Relaxed structures from a DFT study of the reaction RuO4* → RuO3* + O* on Ru(10-15) precovered with 8.9 O per nm²

They can include metastable forms and reference structures, such as a clean host or a free molecule. Learned potentials proposed many of the starting structures, and made any amorphous part.

A slab (O12Ru80), relaxed in rev-vdW-DF2 with the first 40 atoms held:
92
Lattice="12.5651 0 0 -1.1695 10.7792 0 0 0 22.5" pbc="T T F"
Ru 6.883 0.747 6
Ru 6.591 3.442 6
Ru 6.299 6.136 6
Ru 6.006 8.831 6
Ru 0.308 0.034 6.134
Ru 0.016 2.728 6.134
Ru -0.276 5.423 6.134
Ru -0.569 8.118 6.134
Ru 4.544 1.856 6.804
Ru 4.252 4.551 6.804
Ru 3.96 7.246 6.804
Ru 3.667 9.941 6.804
Ru 10.535 1.143 6.937
Ru 10.242 3.838 6.937
Ru 9.95 6.533 6.937
Ru 9.657 9.227 6.937
Ru 2.498 0.271 7.607
Ru 2.205 2.966 7.607
Ru 1.913 5.661 7.607
Ru 1.621 8.355 7.607
Ru 8.196 2.252 7.741
Ru 7.903 4.947 7.741
Ru 7.611 7.642 7.741
Ru 7.318 10.337 7.741
Ru 0.159 1.381 8.411
Ru -0.134 4.075 8.411
Ru -0.426 6.77 8.411
Ru -0.718 9.465 8.411
Ru 6.149 0.667 8.544
Ru 5.857 3.362 8.544
Ru 5.564 6.057 8.544
Ru 5.272 8.752 8.544
Ru 10.385 2.49 9.214
Ru 10.092 5.185 9.214
Ru 9.8 7.88 9.214
Ru 9.508 10.574 9.214
Ru 3.81 1.777 9.348
Ru 3.518 4.471 9.348
Ru 3.225 7.166 9.348
Ru 2.933 9.861 9.348
Ru 8.364 0.898 9.996
Ru 8.072 3.61 10.015
Ru 7.751 6.304 9.978
Ru 7.479 8.989 9.994
Ru 1.745 0.213 10.122
Ru 1.469 2.862 10.131
Ru 1.164 5.596 10.116
Ru 0.888 8.246 10.135
Ru 5.971 2.014 10.817
Ru 5.671 4.7 10.827
Ru 5.378 7.394 10.825
Ru 5.087 10.104 10.818
Ru 11.956 1.304 10.915
Ru 11.667 4.001 10.93
Ru 11.409 6.696 10.91
Ru 11.123 9.372 10.924
Ru 3.407 5.843 11.64
Ru 3.079 8.507 11.6
Ru 3.989 0.422 11.655
Ru 9.619 2.416 11.726
Ru 3.71 3.122 11.657
Ru 9.368 5.067 11.746
Ru 9.11 7.809 11.809
Ru 8.788 10.542 11.76
Ru 0.75 9.586 12.323
Ru 7.586 0.859 12.445
Ru 1.255 4.226 12.387
Ru 1.499 1.533 12.526
Ru 7.299 3.479 12.456
Ru 6.974 6.186 12.492
Ru 0.949 7.02 12.474
Ru 6.643 8.924 12.486
Ru 11.738 2.724 13.142
Ru 11.565 5.267 13.15
O 8.812 6.33 13.214
Ru 11.339 8.172 13.211
O 8.427 9.18 13.202
Ru 10.993 10.639 13.199
O 2.847 0.219 13.306
O 2.568 3.048 13.298
O 2.245 5.747 13.262
Ru 5.443 1.941 13.38
Ru 5.148 4.653 13.385
Ru 4.829 7.357 13.386
Ru 4.525 10.014 13.374
O 0.281 1.535 14.183
O -0.166 6.682 14.177
O 5.524 0.586 14.719
O 5.298 3.301 14.722
O 4.92 5.995 14.725
O 4.601 8.678 14.744
O 11.062 9.387 14.653
